Relaxed surfaces of La3Cu4Sb4 (Immm)

Miller indices refer to the conventional cell with roughly a = 4.4 Å, b = 4.5 Å, c = 26.3 Å. A slab's termination, or an adsorbate's site, needn't be the most stable one. Unless it was free, the lattice is the bulk crystal's, which may come from another functional.

A (001) slab (8 Cu, 6 La and 8 Sb atoms), relaxed in r2SCAN with the first 12 atoms held:
22
Lattice="4.3923 0 0 0 8.6904 0 0 0 29.3836" pbc="T T F"
La 2.196 0 12.005
La 2.196 4.345 12.005
Sb 0 2.173 13.228
Sb 0 6.518 13.228
Cu 0 0 14.726
Cu 2.196 2.173 14.658
Cu 0 4.345 14.726
Cu 2.196 6.518 14.658
Sb 2.196 0 16.155
Sb 2.196 4.345 16.155
La 0 2.173 17.379
La 0 6.518 17.379
La 0 8.687 8.437
Sb 2.196 2.193 9.388
Sb 2.196 6.495 9.386
Cu 0 1.933 10.686
Cu 0 6.759 10.688
Cu 2.196 0.24 18.697
Cu 2.196 4.104 18.695
Sb 0 4.368 19.997
Sb 0 8.67 19.995
La 2.196 2.176 20.947

A (001) slab (8 Cu, 6 La and 8 Sb atoms), relaxed in r2SCAN with the first 13 atoms held:
22
Lattice="4.3923 0 0 0 8.6904 0 0 0 29.3836" pbc="T T F"
La 0 8.687 7.187
Sb 2.196 2.193 8.138
Sb 2.196 6.495 8.136
Cu 0 1.933 9.436
Cu 0 6.759 9.438
La 2.196 0 10.755
La 2.196 4.345 10.755
Sb 0 2.173 11.978
Sb 0 6.518 11.978
Cu 2.196 2.173 13.408
Cu 2.196 6.518 13.408
Cu 0 0 13.476
Cu 0 4.345 13.476
Sb 2.196 4.387 14.927
Sb 2.196 8.651 14.918
La 0 2.175 16.068
La 0 6.515 16.253
Cu 2.196 0.289 17.451
Cu 2.196 4.054 17.457
Sb 0 -0.001 18.754
Sb 0 4.343 18.762
La 2.196 2.171 19.725

A (001) slab with O added as an adsorbate (16 Cu, 12 La, 1 O and 16 Sb atoms), relaxed in r2SCAN with the first 26 atoms held:
45
Lattice="-8.7846 0 0 -4.3923 -8.6904 0 0 0 29.3836" pbc="T T F"
La -8.785 -0.003 7.187
La -4.392 -0.003 7.187
Sb -10.981 -6.497 8.138
Sb -6.588 -6.497 8.138
Sb -6.588 -2.195 8.136
Sb -2.196 -2.195 8.136
Cu -8.785 -6.758 9.436
Cu -4.392 -6.758 9.436
Cu -8.785 -1.932 9.438
Cu -4.392 -1.932 9.438
La -6.588 -4.345 10.755
La -2.196 -4.345 10.755
La -6.588 0 10.755
La -2.196 0 10.755
Sb -8.785 -6.518 11.978
Sb -4.392 -6.518 11.978
Sb -8.785 -2.173 11.978
Sb -4.392 -2.173 11.978
Cu -10.981 -6.518 13.408
Cu -6.588 -6.518 13.408
Cu -6.588 -2.173 13.408
Cu -2.196 -2.173 13.408
Cu -8.785 -4.345 13.476
Cu -4.392 -4.345 13.476
Cu -4.392 0 13.476
Cu 0 0 13.476
Sb -6.59 -4.324 14.926
Sb -2.194 -4.324 14.926
Sb -6.587 -0.02 14.916
Sb -2.197 -0.02 14.916
La -4.392 -6.513 16.09
La -8.785 -6.513 16.151
La -8.785 -2.206 16.227
La -4.392 -2.144 16.225
Cu -10.928 -8.545 17.491
Cu -6.641 -8.545 17.491
Cu -10.926 -4.488 17.497
Cu -6.642 -4.488 17.497
Sb -4.392 -4.274 18.637
Sb -8.784 -0.068 18.63
Sb -8.784 -8.611 18.823
Sb -8.784 -4.425 18.833
La -11.345 -6.517 20.117
La -6.223 -6.517 20.117
O -4.391 -6.52 21.22

A (001) slab (16 Cu, 12 La and 16 Sb atoms), relaxed in r2SCAN with the first 26 atoms held:
44
Lattice="-8.7846 0 0 -4.3923 -8.6904 0 0 0 29.3836" pbc="T T F"
La -8.785 -0.003 7.187
La -4.392 -0.003 7.187
Sb -10.981 -6.497 8.138
Sb -6.588 -6.497 8.138
Sb -6.588 -2.195 8.136
Sb -2.196 -2.195 8.136
Cu -8.785 -6.758 9.436
Cu -4.392 -6.758 9.436
Cu -8.785 -1.932 9.438
Cu -4.392 -1.932 9.438
La -6.588 -4.345 10.755
La -2.196 -4.345 10.755
La -6.588 0 10.755
La -2.196 0 10.755
Sb -8.785 -6.518 11.978
Sb -4.392 -6.518 11.978
Sb -8.785 -2.173 11.978
Sb -4.392 -2.173 11.978
Cu -10.981 -6.518 13.408
Cu -6.588 -6.518 13.408
Cu -6.588 -2.173 13.408
Cu -2.196 -2.173 13.408
Cu -8.785 -4.345 13.476
Cu -4.392 -4.345 13.476
Cu -4.392 0 13.476
Cu 0 0 13.476
Sb -6.588 -4.304 14.927
Sb -2.196 -4.304 14.927
Sb -6.589 -0.039 14.918
Sb -2.196 -0.039 14.918
La -8.785 -6.515 16.074
La -4.392 -6.515 16.073
La -8.785 -2.176 16.268
La -4.392 -2.175 16.268
Cu -10.98 -8.392 17.451
Cu -6.589 -8.392 17.451
Cu -10.98 -4.647 17.457
Cu -6.589 -4.647 17.457
Sb -4.392 -8.686 18.755
Sb -4.392 -4.352 18.763
Sb -8.784 -4.346 18.764
Sb -4.392 -0.002 18.756
La -10.982 -6.519 19.724
La -6.586 -6.519 19.724
